Relaxed structures: GaSb/AlSb on AlP0.0625Sb0.9375(001)

Each layer is strained to the substrate's lattice, and an alloy is one quasirandom cell.

A superlattice of the two layers (Al6Ga6Sb12), relaxed in r2SCAN:
24
Lattice="4.3282 0 0 0 4.3282 0 0 0 36.9132" pbc="T T T"
Ga 0 0 0.747
Sb 2.164 0 2.274
Ga 2.164 2.164 3.801
Sb 0 2.164 5.329
Ga 0 0 6.856
Sb 2.164 0 8.383
Ga 2.164 2.164 9.91
Sb 0 2.164 11.435
Ga 0 0 12.961
Sb 2.164 0 14.484
Ga 2.164 2.164 16.008
Sb 0 2.164 17.537
Al 0 0 19.082
Sb 2.164 0 20.632
Al 2.164 2.164 22.181
Sb 0 2.164 23.73
Al 0 0 25.28
Sb 2.164 0 26.83
Al 2.164 2.164 28.38
Sb 0 2.164 29.931
Al 0 0 31.482
Sb 2.164 0 33.032
Al 2.164 2.164 34.583
Sb 0 2.164 36.129
